Relaxed surfaces of HfAlSi (Cmcm)

Miller indices refer to the conventional cell with roughly a = 3.9 Å, b = 14.5 Å, c = 3.8 Å. A slab's termination, or an adsorbate's site, needn't be the most stable one. Unless it was free, the lattice is the bulk crystal's, which may come from another functional.

A (021) slab (6 Al, 6 Hf and 6 Si atoms), relaxed in r2SCAN:
18
Lattice="3.8408 0 0 1.9204 8.0007 0 0 0 24.1023" pbc="T T F"
Si 3.842 5.264 7.668
Al 3.841 1.855 8.065
Hf 1.921 6.931 8.49
Hf 1.921 3.84 8.988
Al 1.921 0.889 9.543
Si 3.84 5.791 10.035
Si 3.842 3.327 10.804
Al 3.841 0.068 11.203
Hf 1.92 5.246 11.843
Hf 1.921 2.052 12.259
Al 3.84 7.229 12.899
Si 3.84 3.971 13.298
Si 3.841 1.506 14.068
Al 1.92 6.409 14.559
Hf 1.92 3.458 15.114
Hf 1.92 0.366 15.613
Al 3.84 5.442 16.037
Si 3.84 2.034 16.434

A (021) slab with H added as an adsorbate (12 Al, 1 H, 12 Hf and 12 Si atoms), relaxed in r2SCAN with the first 18 atoms held:
37
Lattice="7.6815 0 0 1.9204 8.0007 0 0 0 24.1023" pbc="T T F"
Si 3.842 5.264 6.418
Si 7.682 5.264 6.418
Al 3.841 1.855 6.815
Al 7.682 1.855 6.815
Hf 1.921 6.931 7.24
Hf 5.761 6.931 7.24
Hf 1.921 3.84 7.738
Hf 5.762 3.84 7.738
Al 1.921 0.889 8.293
Al 5.762 0.889 8.293
Si 3.84 5.791 8.785
Si 7.681 5.791 8.785
Si 3.842 3.327 9.554
Si 7.682 3.327 9.554
Al 3.841 0.068 9.953
Al 7.682 0.068 9.953
Hf 1.92 5.246 10.593
Hf 5.761 5.246 10.593
Hf 1.915 2.043 11.004
Hf 5.77 2.047 11.006
Al 3.843 7.228 11.634
Al 7.682 7.23 11.645
Si 3.84 3.963 12.025
Si 7.684 3.979 12.055
Si 3.83 1.507 12.812
Si 7.694 1.526 12.818
Al 1.931 6.391 13.268
Al 5.752 6.388 13.271
Hf 1.943 3.496 13.874
Hf 5.741 3.485 13.865
Hf 5.77 0.378 14.346
Hf 1.915 0.329 14.401
Al 3.842 5.489 14.847
Al 7.682 5.474 14.787
Si 3.835 2.018 15.17
Si 7.69 2.053 15.169
H 3.823 6.896 15.85

A (021) slab with H added as an adsorbate (12 Al, 1 H, 12 Hf and 12 Si atoms), relaxed in r2SCAN with the first 18 atoms held:
37
Lattice="7.6815 0 0 1.9204 8.0007 0 0 0 24.1023" pbc="T T F"
Si 3.842 5.264 6.418
Si 7.682 5.264 6.418
Al 3.841 1.855 6.815
Al 7.682 1.855 6.815
Hf 1.921 6.931 7.24
Hf 5.761 6.931 7.24
Hf 1.921 3.84 7.738
Hf 5.762 3.84 7.738
Al 1.921 0.889 8.293
Al 5.762 0.889 8.293
Si 3.84 5.791 8.785
Si 7.681 5.791 8.785
Si 3.842 3.327 9.554
Si 7.682 3.327 9.554
Al 3.841 0.068 9.953
Al 7.682 0.068 9.953
Hf 1.92 5.246 10.593
Hf 5.761 5.246 10.593
Hf 1.918 2.051 11.011
Hf 5.759 2.058 11.006
Al 3.851 7.207 11.648
Al 7.68 7.246 11.621
Si 3.835 3.934 12.042
Si 7.689 3.981 12.068
Si 3.843 1.477 12.813
Si 7.672 1.49 12.812
Al 1.876 6.424 13.263
Al 5.828 6.394 13.285
Hf 5.755 3.423 13.863
Hf 1.917 3.464 13.936
Hf 1.914 0.35 14.343
Hf 5.761 0.319 14.374
Al 3.876 5.449 14.652
Al 7.714 5.365 14.891
Si 3.846 1.982 15.182
Si 7.648 1.988 15.185
H 1.505 4.558 15.513
